Relaxed point defects in Ba2La3Ti3NbO15 (P3c1)

Each is one defect in a periodic cell, named by the atoms that it adds and removes. Nearby atoms may have rearranged, and its site needn't be the most stable one. Unless it was free, the lattice is the bulk crystal's, which may come from another functional.

One O vacancy (Ba12La18Nb6O89Ti18), relaxed in HSE06:
143
Lattice="-8.413 -4.8573 0 8.413 -4.8573 0 0 0 23.2113" pbc="T T T"
Ba 2.798 -4.868 0.029
Ba -2.834 -4.847 0.004
Ba -5.55 -6.506 1.692
Ba -0.063 -6.385 1.672
Ba -2.769 -1.634 1.66
O -2.932 -6.473 2.237
O 2.529 -6.507 2.176
O 4.351 -4.22 2.207
O -1.314 -4.091 2.177
O -4.194 -3.91 2.202
O -0.031 -1.519 2.244
O -1.2 -8.712 2.267
O 1.506 -3.855 2.253
Ti 5.663 -3.27 3.025
Ti 0.008 -3.168 3.019
Ti 2.882 -7.98 3.13
La -2.781 -4.841 4.012
La 2.798 -4.814 4.044
La 8.334 -4.896 4.206
O 1.143 -7.611 4.37
O -5.39 -4.891 4.408
O 0.254 -4.864 4.436
O -1.538 -2.661 4.394
O 4.01 -2.674 4.411
O -1.61 -6.97 4.506
O 3.875 -7.035 4.498
O 5.914 -4.705 4.472
O 1.207 -2.206 4.534
Ti -5.598 -6.465 5.373
Ti -0.008 -6.486 5.358
Ti -2.801 -1.623 5.428
La -2.795 -8.096 6.512
La 2.789 -8.099 6.54
O 1.613 -5.947 6.52
O -3.129 -3.371 6.521
La 0.011 -3.266 6.517
O -1.102 -1.036 6.504
O -0.287 -8.085 6.603
O -4.046 -5.988 6.583
O 2.503 -3.281 6.596
O -6.79 -5.389 6.658
O -1.189 -5.419 6.674
O 4.412 -5.412 6.67
Ti -2.817 -4.849 7.645
Ti 2.802 -4.861 7.659
Ti -0.007 -0.026 7.678
O 1.242 -8.609 8.725
O -2.506 -6.538 8.699
O 3.088 -6.524 8.693
O -4.396 -4.326 8.678
O 1.177 -4.347 8.655
O 6.811 -4.349 8.669
O 4.015 -3.777 8.736
O -1.588 -3.732 8.697
O 0.316 -1.654 8.693
La -0.03 -6.491 8.932
La 2.802 -1.62 8.943
La 5.565 -6.475 9.005
Nb 2.766 -8.1 10.104
Nb -0.018 -3.253 10.085
Nb 5.595 -3.231 10.098
O -1.277 -7.481 10.915
O -4.117 -7.097 10.95
O -5.829 -4.894 10.92
O -0.235 -4.894 10.906
O 5.397 -4.889 10.919
O -4.097 -2.605 10.915
O 1.523 -2.63 10.899
O -1.316 -2.246 10.936
O 1.482 -7.097 10.958
Ba -2.822 -4.852 11.612
Ba 2.798 -4.86 11.612
Ba -0.017 -0.012 11.616
Ba -0.016 -6.48 13.241
Ba 2.788 -1.623 13.244
Ba 5.592 -6.48 13.251
O 1.298 -8.751 13.842
O -2.641 -6.484 13.84
O 2.97 -6.484 13.846
O -4.317 -4.205 13.845
O 1.293 -4.203 13.841
O 6.9 -4.206 13.845
O -1.505 -3.895 13.841
O 4.104 -3.895 13.84
O 0.162 -1.627 13.843
Ti 2.785 -8.099 14.626
Ti -0.017 -3.243 14.625
Ti 5.59 -3.24 14.624
La -2.822 -4.863 15.633
La 2.785 -4.859 15.634
La 8.393 -4.861 15.635
O -1.278 -7.546 16.091
O -4.074 -7.036 16.083
O 1.536 -7.035 16.087
O -5.927 -4.858 16.088
O -0.311 -4.857 16.088
O 5.29 -4.861 16.088
O -4.081 -2.694 16.094
O 1.525 -2.689 16.091
O -1.273 -2.183 16.087
Ti -0.016 -6.479 16.987
Ti 5.589 -6.481 16.988
Ti 2.786 -1.621 16.987
La 2.786 -8.099 18.146
La -0.015 -3.241 18.144
La 5.592 -3.238 18.141
O 0.314 -8.099 18.227
O -1.574 -5.952 18.235
O 4.032 -5.958 18.241
O -4.379 -5.383 18.217
O 1.227 -5.389 18.228
O 6.84 -5.383 18.218
O -2.495 -3.235 18.241
O 3.12 -3.246 18.224
O 1.236 -1.1 18.241
Ti -2.822 -4.858 19.283
Ti 2.788 -4.858 19.283
Ti 8.391 -4.858 19.281
O -1.27 -8.613 20.311
O -3.159 -6.511 20.303
O 2.454 -6.497 20.326
O -6.848 -4.322 20.322
O -1.242 -4.326 20.321
O 4.369 -4.326 20.32
O -4.084 -3.774 20.325
O 1.526 -3.743 20.3
O -0.354 -1.638 20.313
La -0.019 -6.476 20.568
La 5.583 -6.484 20.572
La 2.783 -1.614 20.571
Nb 2.777 -8.097 21.729
Nb -0.01 -3.239 21.715
Nb 5.585 -3.233 21.713
O -1.511 -7.081 22.522
O 4.106 -7.096 22.539
O 0.212 -4.879 22.531
O 5.818 -4.877 22.537
O -1.535 -2.593 22.543
O 4.066 -2.596 22.548
O 1.299 -2.227 22.533
O 1.249 -7.478 22.562
O -5.437 -4.875 22.572
Ba 8.373 -4.862 23.18
